Relaxed structures: R-3m MgAl2Se4(0001) on P63/mmc WSe2(0001)

7 cells of MgAl2Se4(0001) on 9 of WSe2(0001), with [1-540] along [11-20]; the film is strained by −3.4% and −3.4% in the plane and +2.3% along its normal. The learned potential PET-MAD placed the film on the substrate, for up to three pairs of terminations. DFT then relaxed up to 6 Å on each side of the interface, with the rest of the substrate held and the rest of the film rigid, and the same atoms of each slab alone.

The interface (28 Al, 14 Mg, 128 Se and 36 W atoms), relaxed in r2SCAN+rVV10:
206
Lattice="9.8979 0 0 -4.949 8.5719 0 0 0 64" pbc="T T F"
Se 1.656 0.946 7.229
Se 4.955 0.946 7.229
Se 8.255 0.946 7.229
Se 0.006 3.803 7.229
Se 3.306 3.803 7.229
Se 6.605 3.803 7.229
Se -1.643 6.66 7.229
Se 1.656 6.66 7.229
Se 4.955 6.66 7.229
W 0.004 1.898 8.893
W 3.303 1.898 8.893
W 6.602 1.898 8.893
W -1.646 4.755 8.893
W 1.653 4.755 8.893
W 4.953 4.755 8.893
W -3.296 7.613 8.893
W 0.004 7.613 8.893
W 3.303 7.613 8.893
Se 1.654 0.945 10.553
Se 4.953 0.945 10.553
Se 8.252 0.945 10.553
Se 0.004 3.802 10.553
Se 3.303 3.802 10.553
Se 6.603 3.802 10.553
Se -1.646 6.66 10.553
Se 1.653 6.66 10.553
Se 4.953 6.66 10.553
Se 0 1.905 13.869
Se 3.299 1.905 13.869
Se 6.599 1.905 13.869
Se -1.65 4.762 13.869
Se 1.65 4.762 13.869
Se 4.949 4.762 13.869
Se -3.299 7.619 13.869
Se 0 7.619 13.869
Se 3.299 7.619 13.869
W 1.65 0.952 15.536
W 4.949 0.952 15.536
W 8.248 0.952 15.536
W 0 3.81 15.536
W 3.299 3.81 15.536
W 6.599 3.81 15.536
W -1.65 6.667 15.536
W 1.65 6.667 15.536
W 4.949 6.667 15.536
Se 0 1.905 17.202
Se 3.299 1.905 17.202
Se 6.599 1.905 17.202
Se -1.65 4.762 17.202
Se 1.65 4.762 17.202
Se 4.949 4.762 17.202
Se -3.299 7.619 17.202
Se 0 7.619 17.202
Se 3.299 7.619 17.202
Se 1.65 0.952 20.411
Se 4.949 0.952 20.411
Se 8.248 0.952 20.411
Se 0 3.81 20.411
Se 3.299 3.81 20.411
Se 6.599 3.81 20.411
Se -1.65 6.667 20.411
Se 1.65 6.667 20.411
Se 4.949 6.667 20.411
W 0 1.905 22.077
W 3.299 1.905 22.077
W 6.599 1.905 22.077
W -1.65 4.762 22.077
W 1.65 4.762 22.077
W 4.949 4.762 22.077
W -3.299 7.619 22.077
W 0 7.619 22.077
W 3.299 7.619 22.077
Se 1.65 0.952 23.744
Se 4.949 0.952 23.744
Se 8.248 0.952 23.744
Se 0 3.81 23.744
Se 3.299 3.81 23.744
Se 6.599 3.81 23.744
Se -1.65 6.667 23.744
Se 1.65 6.667 23.744
Se 4.949 6.667 23.744
Se 0.001 1.913 26.991
Se 3.301 1.908 26.993
Se 6.595 1.911 26.994
Se -1.653 4.763 26.993
Se 1.646 4.769 26.994
Se 4.941 4.764 26.989
Se -3.299 7.622 26.985
Se 0 7.624 26.993
Se 3.294 7.63 26.988
W 4.944 6.673 28.648
W 1.652 0.955 28.654
W 4.949 0.956 28.663
W 8.248 0.964 28.657
W -0.002 3.816 28.662
W 3.293 3.813 28.66
W 6.592 3.815 28.66
W -1.649 6.667 28.656
W 1.648 6.674 28.66
Se 0.007 1.908 30.322
Se 3.298 1.904 30.327
Se 6.597 1.913 30.329
Se -1.658 4.764 30.325
Se 1.647 4.771 30.329
Se 4.938 4.773 30.319
Se -3.302 7.618 30.309
Se -0.003 7.621 30.328
Se 3.302 7.633 30.315
Se 5.158 0.732 33.88
Se 8.686 1.951 33.888
Se 2.331 3.181 33.881
Se 5.872 4.4 33.895
Se -0.496 5.633 33.882
Se 3.038 6.846 33.9
Se -3.326 8.084 33.911
Al 3.043 1.145 35.012
Al 6.571 2.359 35.012
Al 0.208 3.588 35.002
Al 3.748 4.806 35.011
Al -2.614 6.034 35.012
Al 0.914 7.262 35.008
Al 4.447 8.486 35.016
Se 3.036 1.147 37.289
Se 6.569 2.368 37.289
Se 0.207 3.594 37.279
Se 3.743 4.817 37.287
Se -2.62 6.043 37.289
Se 0.913 7.268 37.285
Se 4.447 8.492 37.291
Mg 5.156 0.738 38.768
Mg 8.691 1.962 38.768
Mg 2.328 3.187 38.768
Mg 5.863 4.411 38.768
Mg -0.5 5.636 38.768
Mg 3.035 6.86 38.768
Mg -3.328 8.085 38.768
Se 7.277 0.328 40.246
Se 0.914 1.553 40.246
Se 4.449 2.777 40.246
Se -1.914 4.002 40.246
Se 1.621 5.226 40.246
Se 5.156 6.451 40.246
Se -1.207 7.676 40.246
Al 7.28 0.331 42.526
Al 0.917 1.556 42.526
Al 4.452 2.78 42.526
Al -1.911 4.005 42.526
Al 1.624 5.229 42.526
Al 5.159 6.454 42.526
Al -1.204 7.678 42.526
Se 5.158 0.74 43.642
Se 8.692 1.964 43.642
Se 2.33 3.189 43.642
Se 5.865 4.413 43.642
Se -0.498 5.638 43.642
Se 3.037 6.862 43.642
Se -3.326 8.087 43.642
Se 7.279 0.33 47.046
Se 0.916 1.555 47.046
Se 4.451 2.779 47.046
Se -1.912 4.004 47.046
Se 1.623 5.228 47.046
Se 5.158 6.453 47.046
Se -1.205 7.677 47.046
Al 5.158 0.738 48.162
Al 8.693 1.963 48.162
Al 2.33 3.187 48.162
Al 5.865 4.412 48.162
Al -0.498 5.636 48.162
Al 3.037 6.861 48.162
Al -3.326 8.085 48.162
Se 5.156 0.738 50.441
Se 8.691 1.962 50.441
Se 2.328 3.187 50.441
Se 5.863 4.411 50.441
Se -0.5 5.636 50.441
Se 3.035 6.86 50.441
Se -3.328 8.085 50.441
Mg 7.277 0.329 51.918
Mg 0.914 1.554 51.918
Mg 4.449 2.778 51.918
Mg -1.914 4.003 51.918
Mg 1.621 5.228 51.918
Mg 5.156 6.452 51.918
Mg -1.207 7.677 51.918
Se 3.036 1.145 53.394
Se 6.571 2.369 53.394
Se 0.208 3.594 53.394
Se 3.743 4.819 53.394
Se -2.62 6.043 53.394
Se 0.915 7.268 53.394
Se 4.45 8.492 53.394
Al 3.056 1.144 55.67
Al 6.591 2.369 55.67
Al 0.228 3.593 55.67
Al 3.763 4.818 55.67
Al -2.6 6.042 55.67
Al 0.935 7.267 55.67
Al 4.47 8.491 55.67
Se 7.297 0.328 56.788
Se 0.934 1.553 56.788
Se 4.469 2.778 56.788
Se -1.894 4.002 56.788
Se 1.641 5.227 56.788
Se 5.176 6.451 56.788
Se -1.187 7.676 56.788

The strained slab of R-3m MgAl2Se4(0001) alone (28 Al, 14 Mg and 56 Se atoms), relaxed in r2SCAN+rVV10:
98
Lattice="9.8979 0 0 -4.949 8.5719 0 0 0 36" pbc="T T F"
Se 5.157 0.736 6.559
Se 8.692 1.956 6.561
Se 2.332 3.185 6.562
Se 5.86 4.406 6.56
Se -0.499 5.634 6.561
Se 3.036 6.857 6.557
Se -3.325 8.084 6.561
Al 3.036 1.142 7.676
Al 6.571 2.368 7.676
Al 0.207 3.59 7.676
Al 3.744 4.819 7.673
Al -2.623 6.037 7.678
Al 0.916 7.266 7.677
Al 4.449 8.486 7.678
Se 3.034 1.148 9.953
Se 6.568 2.372 9.953
Se 0.207 3.596 9.953
Se 3.741 4.821 9.952
Se -2.623 6.046 9.954
Se 0.913 7.27 9.953
Se 4.448 8.494 9.953
Mg 5.155 0.74 11.435
Mg 8.69 1.964 11.435
Mg 2.327 3.189 11.435
Mg 5.862 4.413 11.435
Mg -0.501 5.638 11.435
Mg 3.034 6.862 11.435
Mg -3.329 8.087 11.435
Se 7.277 0.33 12.913
Se 0.914 1.555 12.913
Se 4.449 2.779 12.913
Se -1.914 4.004 12.913
Se 1.621 5.228 12.913
Se 5.156 6.453 12.913
Se -1.207 7.678 12.913
Al 7.279 0.333 15.193
Al 0.916 1.558 15.193
Al 4.451 2.782 15.193
Al -1.912 4.007 15.193
Al 1.623 5.231 15.193
Al 5.158 6.456 15.193
Al -1.205 7.68 15.193
Se 5.157 0.742 16.309
Se 8.692 1.966 16.309
Se 2.329 3.191 16.309
Se 5.864 4.415 16.309
Se -0.499 5.64 16.309
Se 3.036 6.864 16.309
Se -3.327 8.089 16.309
Se 7.279 0.332 19.713
Se 0.915 1.557 19.713
Se 4.45 2.781 19.713
Se -1.912 4.006 19.713
Se 1.623 5.23 19.713
Se 5.157 6.455 19.713
Se -1.205 7.679 19.713
Al 5.158 0.74 20.829
Al 8.693 1.965 20.829
Al 2.33 3.189 20.829
Al 5.865 4.414 20.829
Al -0.498 5.638 20.829
Al 3.037 6.863 20.829
Al -3.326 8.087 20.829
Se 5.155 0.74 23.108
Se 8.69 1.964 23.108
Se 2.327 3.189 23.108
Se 5.862 4.413 23.108
Se -0.501 5.638 23.108
Se 3.034 6.862 23.108
Se -3.329 8.087 23.108
Mg 7.276 0.331 24.585
Mg 0.913 1.556 24.585
Mg 4.448 2.78 24.585
Mg -1.915 4.005 24.585
Mg 1.62 5.23 24.585
Mg 5.155 6.454 24.585
Mg -1.208 7.679 24.585
Se 3.036 1.147 26.061
Se 6.571 2.371 26.061
Se 0.208 3.596 26.061
Se 3.743 4.821 26.061
Se -2.62 6.045 26.061
Se 0.915 7.27 26.061
Se 4.45 8.494 26.061
Al 3.055 1.146 28.337
Al 6.59 2.371 28.337
Al 0.227 3.595 28.337
Al 3.762 4.82 28.337
Al -2.601 6.044 28.337
Al 0.934 7.269 28.337
Al 4.469 8.493 28.337
Se 7.297 0.33 29.455
Se 0.934 1.555 29.455
Se 4.469 2.78 29.455
Se -1.894 4.004 29.455
Se 1.641 5.229 29.455
Se 5.176 6.453 29.455
Se -1.187 7.678 29.455
